Relaxed structures from a DFT study of a single Ir adatom at an A step (with a square microfacet), with Bi in every second site of its edge, of Ir(111)

They can include metastable forms and reference structures, such as a clean host or a free molecule. Learned potentials proposed many of the starting structures, and made any amorphous part.

A clean slab (Bi2Ir78), relaxed in r2SCAN+rVV10 with the first 40 atoms held:
80
Lattice="10.8442 0 0 0 11.1779 0 0 0 24.3" pbc="T T F"
Ir 0 1.315 2
Ir 2.711 1.315 2
Ir 5.422 1.315 2
Ir 8.133 1.315 2
Ir 1.356 10.192 2.465
Ir 4.067 10.192 2.465
Ir 6.778 10.192 2.465
Ir 9.489 10.192 2.465
Ir 0 7.89 2.93
Ir 2.711 7.89 2.93
Ir 5.422 7.89 2.93
Ir 8.133 7.89 2.93
Ir 1.356 5.589 3.395
Ir 4.067 5.589 3.395
Ir 6.778 5.589 3.395
Ir 9.489 5.589 3.395
Ir 0 3.288 3.86
Ir 2.711 3.288 3.86
Ir 5.422 3.288 3.86
Ir 8.133 3.288 3.86
Ir 1.356 0.986 4.325
Ir 4.067 0.986 4.325
Ir 6.778 0.986 4.325
Ir 9.489 0.986 4.325
Ir 0 9.863 4.79
Ir 2.711 9.863 4.79
Ir 5.422 9.863 4.79
Ir 8.133 9.863 4.79
Ir 1.356 7.562 5.255
Ir 4.067 7.562 5.255
Ir 6.778 7.562 5.255
Ir 9.489 7.562 5.255
Ir 0 5.26 5.719
Ir 2.711 5.26 5.719
Ir 5.422 5.26 5.719
Ir 8.133 5.26 5.719
Ir 1.356 2.959 6.184
Ir 4.067 2.959 6.184
Ir 6.778 2.959 6.184
Ir 9.489 2.959 6.184
Ir 0 0.667 6.638
Ir 2.711 0.667 6.638
Ir 5.422 0.667 6.638
Ir 8.133 0.667 6.638
Ir 4.067 9.547 7.069
Ir 9.489 9.547 7.069
Ir 1.356 9.554 7.068
Ir 6.778 9.554 7.068
Ir 2.713 7.265 7.55
Ir 5.42 7.265 7.55
Ir 8.135 7.265 7.55
Ir 10.842 7.265 7.55
Ir 1.356 4.944 7.985
Ir 6.778 4.944 7.985
Ir 4.067 4.951 8.003
Ir 9.489 4.951 8.003
Ir 2.713 2.621 8.47
Ir 5.42 2.621 8.47
Ir 8.135 2.621 8.47
Ir 10.842 2.621 8.47
Ir 1.356 0.325 9.03
Ir 4.067 0.308 8.979
Ir 6.778 0.325 9.03
Ir 9.489 0.308 8.979
Ir 0.014 9.219 9.356
Ir 2.697 9.219 9.356
Ir 5.436 9.219 9.356
Ir 8.119 9.219 9.356
Ir 1.356 6.905 9.828
Ir 4.067 6.924 9.834
Ir 6.778 6.905 9.828
Ir 9.489 6.924 9.834
Ir 0.003 4.691 10.263
Ir 2.708 4.691 10.263
Ir 5.425 4.691 10.263
Ir 8.13 4.691 10.263
Ir 1.356 2.448 10.705
Ir 6.778 2.448 10.705
Bi 4.067 2.063 11.204
Bi 9.489 2.063 11.204

A clean slab (Bi2Ir78), relaxed in PBEsol with the first 40 atoms held:
80
Lattice="10.834 0 0 0 11.1674 0 0 0 24.2772" pbc="T T F"
Ir 0 1.314 1.998
Ir 2.708 1.314 1.998
Ir 5.417 1.314 1.998
Ir 8.125 1.314 1.998
Ir 1.354 10.182 2.463
Ir 4.063 10.182 2.463
Ir 6.771 10.182 2.463
Ir 9.48 10.182 2.463
Ir 0 7.883 2.927
Ir 2.708 7.883 2.927
Ir 5.417 7.883 2.927
Ir 8.125 7.883 2.927
Ir 1.354 5.584 3.392
Ir 4.063 5.584 3.392
Ir 6.771 5.584 3.392
Ir 9.48 5.584 3.392
Ir 0 3.284 3.856
Ir 2.708 3.284 3.856
Ir 5.417 3.284 3.856
Ir 8.125 3.284 3.856
Ir 1.354 0.985 4.321
Ir 4.063 0.985 4.321
Ir 6.771 0.985 4.321
Ir 9.48 0.985 4.321
Ir 0 9.854 4.785
Ir 2.708 9.854 4.785
Ir 5.417 9.854 4.785
Ir 8.125 9.854 4.785
Ir 1.354 7.554 5.25
Ir 4.063 7.554 5.25
Ir 6.771 7.554 5.25
Ir 9.48 7.554 5.25
Ir 0 5.255 5.714
Ir 2.708 5.255 5.714
Ir 5.417 5.255 5.714
Ir 8.125 5.255 5.714
Ir 1.354 2.956 6.179
Ir 4.063 2.956 6.179
Ir 6.771 2.956 6.179
Ir 9.48 2.956 6.179
Ir 0 0.666 6.632
Ir 2.708 0.666 6.632
Ir 5.417 0.666 6.632
Ir 8.125 0.666 6.632
Ir 1.354 9.545 7.064
Ir 4.063 9.537 7.065
Ir 6.771 9.545 7.064
Ir 9.48 9.537 7.065
Ir 2.71 7.256 7.541
Ir 5.416 7.256 7.541
Ir 8.127 7.256 7.541
Ir 10.833 7.256 7.541
Ir 1.354 4.939 7.979
Ir 4.063 4.945 7.997
Ir 6.771 4.939 7.979
Ir 9.48 4.945 7.997
Ir 2.711 2.62 8.462
Ir 5.414 2.62 8.462
Ir 8.128 2.62 8.462
Ir 10.831 2.62 8.462
Ir 1.354 0.327 9.018
Ir 4.063 0.306 8.964
Ir 6.771 0.327 9.018
Ir 9.48 0.306 8.964
Ir 0.013 9.208 9.347
Ir 2.696 9.208 9.347
Ir 5.43 9.208 9.347
Ir 8.113 9.208 9.347
Ir 1.354 6.902 9.816
Ir 4.063 6.919 9.822
Ir 6.771 6.902 9.816
Ir 9.48 6.919 9.822
Ir 0.003 4.687 10.253
Ir 2.705 4.687 10.253
Ir 5.42 4.687 10.253
Ir 8.122 4.687 10.253
Ir 1.354 2.448 10.693
Ir 6.771 2.448 10.693
Bi 4.063 2.084 11.189
Bi 9.48 2.084 11.189

A clean slab (Bi2Ir78), relaxed in RPBE with the first 40 atoms held:
80
Lattice="10.9924 0 0 0 11.3307 0 0 0 24.6322" pbc="T T F"
Ir 0 1.333 2.027
Ir 2.748 1.333 2.027
Ir 5.496 1.333 2.027
Ir 8.244 1.333 2.027
Ir 1.374 10.331 2.499
Ir 4.122 10.331 2.499
Ir 6.87 10.331 2.499
Ir 9.618 10.331 2.499
Ir 0 7.998 2.97
Ir 2.748 7.998 2.97
Ir 5.496 7.998 2.97
Ir 8.244 7.998 2.97
Ir 1.374 5.665 3.441
Ir 4.122 5.665 3.441
Ir 6.87 5.665 3.441
Ir 9.618 5.665 3.441
Ir 0 3.333 3.913
Ir 2.748 3.333 3.913
Ir 5.496 3.333 3.913
Ir 8.244 3.333 3.913
Ir 1.374 1 4.384
Ir 4.122 1 4.384
Ir 6.87 1 4.384
Ir 9.618 1 4.384
Ir 0 9.998 4.855
Ir 2.748 9.998 4.855
Ir 5.496 9.998 4.855
Ir 8.244 9.998 4.855
Ir 1.374 7.665 5.326
Ir 4.122 7.665 5.326
Ir 6.87 7.665 5.326
Ir 9.618 7.665 5.326
Ir 0 5.332 5.798
Ir 2.748 5.332 5.798
Ir 5.496 5.332 5.798
Ir 8.244 5.332 5.798
Ir 1.374 2.999 6.269
Ir 4.122 2.999 6.269
Ir 6.87 2.999 6.269
Ir 9.618 2.999 6.269
Ir 0 0.677 6.725
Ir 2.748 0.677 6.725
Ir 5.496 0.677 6.725
Ir 8.245 0.677 6.725
Ir 1.374 9.685 7.161
Ir 4.122 9.678 7.163
Ir 6.87 9.685 7.161
Ir 9.618 9.678 7.163
Ir 2.75 7.364 7.648
Ir 5.495 7.364 7.648
Ir 8.246 7.364 7.648
Ir 10.991 7.364 7.648
Ir 1.374 5.011 8.091
Ir 4.122 5.017 8.11
Ir 6.87 5.011 8.091
Ir 9.618 5.017 8.11
Ir 2.751 2.656 8.583
Ir 5.494 2.656 8.583
Ir 8.247 2.656 8.583
Ir 10.99 2.656 8.583
Ir 1.374 0.33 9.148
Ir 4.122 0.31 9.098
Ir 6.87 0.33 9.148
Ir 9.618 0.31 9.098
Ir 0.014 9.345 9.479
Ir 2.734 9.345 9.479
Ir 5.51 9.345 9.479
Ir 8.23 9.345 9.479
Ir 1.374 7.003 9.958
Ir 4.122 7.021 9.964
Ir 6.87 7.003 9.958
Ir 9.618 7.021 9.964
Ir 0.004 4.761 10.401
Ir 2.744 4.761 10.401
Ir 5.5 4.761 10.401
Ir 8.24 4.761 10.401
Ir 1.374 2.493 10.848
Ir 6.87 2.493 10.848
Bi 4.122 2.088 11.373
Bi 9.618 2.088 11.373
